Relaxed structures: Fd-3m ZrW2(100) on Fm-3m Cu(100)

1 cell of ZrW2(100) on 5 of Cu(100), with [01-1] along [01-3]; the film is strained by +4.9% and +4.9% in the plane and −4.5% along its normal. The learned potential PET-MAD placed the film on the substrate, for up to three pairs of terminations. DFT then relaxed up to 6 Å on each side of the interface, with the rest of the substrate held and the rest of the film rigid, and the same atoms of each slab alone.

The interface (35 Cu, 14 W and 7 Zr atoms), relaxed in r2SCAN+rVV10:
56
Lattice="2.5239 5.0479 0 -5.0479 2.5239 0 0 0 38.4" pbc="T T F"
Cu -2.524 2.523 7.349
Cu 0 2.523 7.349
Cu -2.524 5.047 7.349
Cu 0 5.047 7.349
Cu -2.524 7.57 7.349
Cu -1.263 1.261 9.067
Cu -3.787 3.784 9.067
Cu -1.263 3.784 9.067
Cu 1.261 3.784 9.067
Cu -1.263 6.308 9.067
Cu 0.001 0.001 10.845
Cu -2.523 2.525 10.845
Cu 0.001 2.525 10.845
Cu -2.523 5.049 10.845
Cu 0.001 5.049 10.845
Cu -1.262 1.262 12.599
Cu -3.786 3.786 12.599
Cu -1.262 3.786 12.599
Cu 1.262 3.786 12.599
Cu -1.262 6.31 12.599
Cu -2.523 2.536 14.372
Cu 0.01 2.523 14.372
Cu -2.523 5.048 14.405
Cu -0.008 5.049 14.373
Cu -2.524 7.56 14.371
Cu -1.26 1.261 16.111
Cu -3.803 3.776 16.144
Cu -1.243 6.322 16.144
Cu -1.22 3.746 16.173
Cu 1.225 3.825 16.174
Cu -2.522 5.047 17.717
Cu -0.093 0.158 17.904
Cu -2.424 2.369 17.9
Cu -0.051 4.981 18.147
Cu 0.057 2.599 18.164
W -3.287 3.767 19.761
W -1.753 6.321 19.76
Zr -1.259 1.256 20.444
W 1.257 3.155 21.394
W -1.248 4.407 21.393
Zr -3.782 2.518 22.351
W -0.629 2.522 23.201
W 0.637 5.04 23.201
Zr -2.519 5.042 24.147
W 0.005 0.625 25.015
W -2.519 1.888 25.017
Zr 0.004 3.78 25.924
W -3.154 3.772 26.843
W -1.885 6.31 26.843
Zr -1.255 1.256 27.741
W 1.271 3.15 28.663
W -1.255 4.412 28.665
Zr -3.779 2.517 29.54
W -0.647 2.477 30.316
W 0.661 5.09 30.314
Zr -2.519 5.041 31.09

The strained slab of Fd-3m ZrW2(100) alone (14 W and 7 Zr atoms), relaxed in r2SCAN+rVV10:
21
Lattice="2.5239 5.0479 0 -5.0479 2.5239 0 0 0 25.6" pbc="T T F"
W -3.168 3.735 7.161
W -1.857 6.351 7.161
Zr -1.252 1.258 7.902
W 1.277 3.148 8.778
W -1.256 4.414 8.779
Zr -3.777 2.52 9.693
W -0.623 2.514 10.582
W 0.644 5.048 10.582
Zr -2.514 5.043 11.53
W 0.011 0.626 12.401
W -2.514 1.888 12.403
Zr 0.009 3.781 13.31
W -3.148 3.772 14.229
W -1.88 6.31 14.228
Zr -1.25 1.257 15.127
W 1.277 3.15 16.049
W -1.249 4.412 16.051
Zr -3.773 2.517 16.925
W -0.642 2.478 17.701
W 0.666 5.091 17.7
Zr -2.513 5.042 18.476

The interface (35 Cu, 14 W and 7 Zr atoms), relaxed in r2SCAN+rVV10:
56
Lattice="2.5239 5.0479 0 -5.0479 2.5239 0 0 0 38.4" pbc="T T F"
Cu -2.524 2.523 7.453
Cu 0 2.523 7.453
Cu -2.524 5.047 7.453
Cu 0 5.047 7.453
Cu -2.524 7.57 7.453
Cu -1.263 1.261 9.171
Cu -3.787 3.784 9.171
Cu -1.263 3.784 9.171
Cu 1.261 3.784 9.171
Cu -1.263 6.308 9.171
Cu 0.001 0.001 10.949
Cu -2.523 2.525 10.949
Cu 0.001 2.525 10.949
Cu -2.523 5.049 10.949
Cu 0.001 5.049 10.949
Cu -1.262 1.262 12.703
Cu -3.786 3.786 12.703
Cu -1.262 3.786 12.703
Cu 1.262 3.786 12.703
Cu -1.262 6.31 12.703
Cu -5.032 2.542 14.48
Cu -2.523 2.516 14.5
Cu -0.028 2.523 14.502
Cu -2.53 5.04 14.467
Cu 0.004 5.05 14.46
Cu 1.274 3.822 16.16
Cu -1.213 6.25 16.232
Cu -3.804 3.785 16.277
Cu -1.323 3.818 16.269
Cu -1.277 1.257 16.356
Cu 0.051 2.746 17.88
Cu -2.476 7.369 17.911
Cu -2.581 2.54 18.11
Cu -2.633 5.036 18.138
Cu -0.109 5.05 18.277
Zr -0.645 1.308 19.759
W -1.189 6.329 20.281
W -2.268 3.858 20.354
Zr 0.769 3.802 21.202
W -4.266 3.184 22.11
W -1.786 1.951 22.155
Zr -1.751 5.087 23.007
W 0.149 2.559 23.93
W 1.399 5.079 23.924
Zr -3.015 2.559 24.819
W -0.49 4.452 25.728
W -3.013 5.713 25.727
Zr -0.49 1.294 26.646
W -2.382 3.819 27.576
W -1.12 6.341 27.576
Zr 0.775 3.822 28.472
W -1.749 1.93 29.4
W -4.264 3.188 29.398
Zr -1.744 5.087 30.208
W 0.178 2.632 30.982
W 1.369 5.016 30.983

The strained slab of Fd-3m ZrW2(100) alone (14 W and 7 Zr atoms), relaxed in r2SCAN+rVV10:
21
Lattice="2.5239 5.0479 0 -5.0479 2.5239 0 0 0 25.6" pbc="T T F"
Zr -0.516 1.302 7.127
W -2.382 3.878 7.935
W -1.172 6.299 7.934
Zr 0.746 3.827 8.725
W -1.778 1.934 9.557
W -4.301 3.195 9.556
Zr -1.778 5.089 10.497
W 0.111 2.555 11.408
W 1.382 5.097 11.407
Zr -3.04 2.564 12.298
W -0.515 4.458 13.208
W -3.039 5.719 13.206
Zr -0.516 1.3 14.126
W -2.407 3.825 15.056
W -1.146 6.347 15.055
Zr 0.749 3.827 15.951
W -1.774 1.936 16.88
W -4.29 3.193 16.878
Zr -1.77 5.092 17.687
W 0.153 2.637 18.462
W 1.343 5.021 18.462
